Relaxed crystal structures

Tl2ZnSnO6 (Ibca), relaxed in r2SCAN:
{"group": "Ibca", "cell": {"a": 10.158, "b": 10.15, "c": 10.287}, "sites": [["Sn", "8b", 0.25, 0.25, 0.25], ["Zn", "8c", 0.4659, 0, 0.25], ["Tl", "8d", 0.25, 0.4675, 0], ["Tl", "8e", 0, 0.25, 0.4631], ["O", "16f", 0.3842, 0.1602, 0.3781], ["O", "16f", 0.3848, 0.3853, 0.17], ["O", "16f", 0.1617, 0.3832, 0.3748]]}

Tl2ZnSnO6 (Pna21), no spin, relaxed in r2SCAN:
{"group": "Pna2_1", "cell": {"a": 5.456, "b": 9.094, "c": 10.736}, "sites": [["Tl", "4a", 0.2292, 0.1133, 0.5807], ["Tl", "4a", 0.6787, 0.1027, 0.8153], ["Zn", "4a", 0.198, 0.1577, 0.0459], ["Sn", "4a", 0.8295, 0.1583, 0.3312], ["O", "4a", 1.0205, 0.3067, 0.442], ["O", "4a", 0.4858, 0.5033, 0.448], ["O", "4a", 0.6345, 1.0148, 0.2335], ["O", "4a", 0.1525, 0.1607, 0.2312], ["O", "4a", 0.9258, 0.2082, 0.6945], ["O", "4a", 0.5377, 0.1574, 0.9933]]}

PbZn8Sn3O16 (P2), relaxed in r2SCAN:
{"group": "P2", "cell": {"a": 6.159, "b": 6.156, "c": 8.657, "beta": 89.78}, "sites": [["Zn", "1a", 0, 0.24, 0], ["Zn", "1b", 0, 0.7831, 0.5], ["Zn", "2e", 0.7804, 0.0124, 0.2537], ["Zn", "2e", 0.2537, 0.2654, 0.3781], ["Zn", "2e", 0.7479, 0.754, 0.8724], ["Pb", "1c", 0.5, 0.237, 0], ["Sn", "1d", 0.5, 0.7773, 0.5], ["Sn", "2e", 0.7672, 0.5121, 0.2512], ["O", "2e", 0.9924, 0.2684, 0.2451], ["O", "2e", 0.0094, 0.7551, 0.7406], ["O", "2e", 0.7452, 0.9991, 0.4946], ["O", "2e", 0.2418, 0.0103, 0.9903], ["O", "2e", 0.5282, 0.2674, 0.2504], ["O", "2e", 0.478, 0.7529, 0.7398], ["O", "2e", 0.7428, 0.5351, 0.4902], ["O", "2e", 0.2475, 0.4929, 0.9881]]}

Zn2SnO4 (P4122), no spin, relaxed in r2SCAN:
{"group": "P4_122", "cell": {"a": 6.138, "c": 8.625}, "sites": [["Zn", "4a", 0, 0.2253, 0], ["Zn", "4c", 0.2537, 0.2537, 0.375], ["Sn", "4b", 0.5, 0.234, 0], ["O", "8d", 0.0103, 0.2556, 0.7561], ["O", "8d", 0.2574, 0.4775, 0.99]]}

HgZnSnO4 (P4122), relaxed in r2SCAN:
{"group": "P4_122", "cell": {"a": 6.39, "c": 9.011}, "sites": [["Zn", "4a", 0, 0.2407, 0], ["Hg", "4c", 0.2382, 0.2382, 0.375], ["Sn", "4b", 0.5, 0.2463, 0], ["O", "8d", 0.9617, 0.2569, 0.2327], ["O", "8d", 0.5293, 0.2599, 0.2309]]}

PbHg4Zn4Sn3O16 (P2), relaxed in r2SCAN:
{"group": "P2", "cell": {"a": 6.436, "b": 6.399, "c": 9.059, "beta": 89.43}, "sites": [["Zn", "1a", 0, 0.244, 0], ["Zn", "1b", 0, 0.7632, 0.5], ["Zn", "2e", 0.7658, 0.0034, 0.253], ["Hg", "2e", 0.2389, 0.2431, 0.3765], ["Hg", "2e", 0.7558, 0.7605, 0.8701], ["Pb", "1c", 0.5, 0.243, 0], ["Sn", "1d", 0.5, 0.7573, 0.5], ["Sn", "2e", 0.7585, 0.5031, 0.2522], ["O", "2e", 0.9665, 0.2605, 0.2345], ["O", "2e", 0.0355, 0.7464, 0.73], ["O", "2e", 0.743, 0.9638, 0.4841], ["O", "2e", 0.2436, 0.0307, 0.9792], ["O", "2e", 0.5389, 0.26, 0.2416], ["O", "2e", 0.4678, 0.7416, 0.7302], ["O", "2e", 0.7401, 0.5342, 0.4818], ["O", "2e", 0.2484, 0.4774, 0.9777]]}

Tl2Hg4Zn3Sn3O16 (P2), relaxed in r2SCAN:
{"group": "P2", "cell": {"a": 6.537, "b": 6.411, "c": 9.14, "beta": 90.68}, "sites": [["Tl", "1a", 0, 0.245, 0], ["Zn", "1b", 0, 0.7703, 0.5], ["Zn", "2e", 0.7567, 0.0065, 0.2603], ["Hg", "2e", 0.256, 0.25, 0.377], ["Hg", "2e", 0.7688, 0.7594, 0.8633], ["Tl", "1c", 0.5, 0.2399, 0], ["Sn", "1d", 0.5, 0.7613, 0.5], ["Sn", "2e", 0.7515, 0.5082, 0.2575], ["O", "2e", 0.9617, 0.2647, 0.2512], ["O", "2e", 0.04, 0.7493, 0.7248], ["O", "2e", 0.7411, 0.9659, 0.4872], ["O", "2e", 0.2475, 0.0122, 0.9699], ["O", "2e", 0.5447, 0.2612, 0.2473], ["O", "2e", 0.4735, 0.7444, 0.7281], ["O", "2e", 0.7379, 0.541, 0.4841], ["O", "2e", 0.2501, 0.4911, 0.9706]]}

PbHg4CdZn3Sn3O16 (P2), relaxed in r2SCAN:
{"group": "P2", "cell": {"a": 6.54, "b": 6.39, "c": 9.111, "beta": 88.26}, "sites": [["Zn", "1a", 0, 0.244, 0], ["Cd", "1b", 0, 0.7643, 0.5], ["Zn", "2e", 0.7576, 0.0064, 0.2482], ["Hg", "2e", 0.2279, 0.2447, 0.3712], ["Hg", "2e", 0.7545, 0.7582, 0.8697], ["Pb", "1c", 0.5, 0.2418, 0], ["Sn", "1d", 0.5, 0.7614, 0.5], ["Sn", "2e", 0.7492, 0.5037, 0.2483], ["O", "2e", 0.9618, 0.2641, 0.2337], ["O", "2e", 0.0508, 0.7498, 0.7482], ["O", "2e", 0.7275, 0.9797, 0.4778], ["O", "2e", 0.2444, 0.0336, 0.9822], ["O", "2e", 0.5337, 0.2604, 0.2394], ["O", "2e", 0.4751, 0.7424, 0.7303], ["O", "2e", 0.7281, 0.53, 0.4768], ["O", "2e", 0.2512, 0.475, 0.9797]]}

PbHg3CdZn4Sn3O16 (P1), no spin, relaxed in r2SCAN:
{"group": "P1", "cell": {"a": 6.419, "b": 6.386, "c": 9.039, "alpha": 89.92, "beta": 89.54, "gamma": 89.91}, "sites": [["Zn", "1a", 0, 0.244, 0], ["Zn", "1a", -0.0011, 0.7668, 0.497], ["Zn", "1a", 0.7687, 0.0039, 0.2513], ["Zn", "1a", 0.2329, 0.0046, 0.7427], ["Cd", "1a", 0.2467, 0.2505, 0.375], ["Hg", "1a", 0.7593, 0.2435, 0.6216], ["Hg", "1a", 0.7545, 0.76, 0.8682], ["Hg", "1a", 0.244, 0.7602, 0.1272], ["Pb", "1a", 0.4994, 0.2428, -0.0019], ["Sn", "1a", 0.4965, 0.7589, 0.4965], ["Sn", "1a", 0.7592, 0.5007, 0.2514], ["Sn", "1a", 0.2397, 0.5039, 0.7448], ["O", "1a", 0.9706, 0.2601, 0.238], ["O", "1a", 0.0321, 0.261, 0.7632], ["O", "1a", 0.0337, 0.748, 0.7264], ["O", "1a", 0.9647, 0.7451, 0.2679], ["O", "1a", 0.7403, 0.9653, 0.4813], ["O", "1a", 0.2551, 0.9687, 0.5085], ["O", "1a", 0.2427, 0.031, 0.9769], ["O", "1a", 0.7564, 0.0304, 0.0199], ["O", "1a", 0.5337, 0.2613, 0.2408], ["O", "1a", 0.4598, 0.2602, 0.756], ["O", "1a", 0.4653, 0.7434, 0.7273], ["O", "1a", 0.532, 0.7407, 0.2666], ["O", "1a", 0.7381, 0.5354, 0.4806], ["O", "1a", 0.2591, 0.5308, 0.5144], ["O", "1a", 0.2473, 0.4777, 0.9752], ["O", "1a", 0.7523, 0.4759, 0.0208]]}

PbHg3CdZn4Sn3O16 (P1), relaxed in r2SCAN:
{"group": "P1", "cell": {"a": 6.418, "b": 6.386, "c": 9.038, "alpha": 89.92, "beta": 89.53, "gamma": 89.89}, "sites": [["Zn", "1a", 0, 0.244, 0], ["Zn", "1a", -0.0009, 0.7667, 0.4971], ["Zn", "1a", 0.7687, 0.0047, 0.252], ["Zn", "1a", 0.2328, 0.0049, 0.7426], ["Cd", "1a", 0.2465, 0.2507, 0.375], ["Hg", "1a", 0.7599, 0.2441, 0.6214], ["Hg", "1a", 0.7546, 0.7606, 0.8681], ["Hg", "1a", 0.2438, 0.7604, 0.1272], ["Pb", "1a", 0.4994, 0.2428, -0.0018], ["Sn", "1a", 0.4965, 0.7592, 0.4965], ["Sn", "1a", 0.759, 0.5013, 0.2511], ["Sn", "1a", 0.24, 0.5041, 0.745], ["O", "1a", 0.9704, 0.2606, 0.2381], ["O", "1a", 0.0324, 0.2612, 0.7632], ["O", "1a", 0.0338, 0.7481, 0.7265], ["O", "1a", 0.9646, 0.7455, 0.2679], ["O", "1a", 0.7404, 0.9655, 0.4816], ["O", "1a", 0.2551, 0.9689, 0.5085], ["O", "1a", 0.2427, 0.031, 0.9768], ["O", "1a", 0.7565, 0.0304, 0.0202], ["O", "1a", 0.5337, 0.2617, 0.2408], ["O", "1a", 0.4601, 0.2603, 0.7561], ["O", "1a", 0.4653, 0.7437, 0.7273], ["O", "1a", 0.5319, 0.7412, 0.2667], ["O", "1a", 0.7381, 0.5357, 0.4804], ["O", "1a", 0.2593, 0.531, 0.5145], ["O", "1a", 0.2473, 0.4777, 0.9754], ["O", "1a", 0.7522, 0.4761, 0.0206]]}

PbHg3CdZn4Sn3O16 (P2), relaxed in r2SCAN:
{"group": "P2", "cell": {"a": 6.406, "b": 6.46, "c": 8.92, "beta": 90.13}, "sites": [["Cd", "1a", 0, 0.2427, 0], ["Hg", "1b", 0, 0.7762, 0.5], ["Hg", "2e", 0.7906, -0.0004, 0.2504], ["Zn", "2e", 0.2641, 0.2658, 0.3769], ["Zn", "2e", 0.7375, 0.732, 0.8744], ["Pb", "1c", 0.5, 0.2289, 0], ["Sn", "1d", 0.5, 0.7619, 0.5], ["Sn", "2e", 0.7562, 0.5004, 0.2522], ["O", "2e", -0.0061, 0.2849, 0.2628], ["O", "2e", 1.0087, 0.7134, 0.7676], ["O", "2e", 0.7191, -0.0084, 0.521], ["O", "2e", 0.2588, 1.0027, 0.0206], ["O", "2e", 0.5222, 0.2737, 0.2454], ["O", "2e", 0.4819, 0.7261, 0.7346], ["O", "2e", 0.7251, 0.52, 0.4858], ["O", "2e", 0.2661, 0.4842, 0.9826]]}
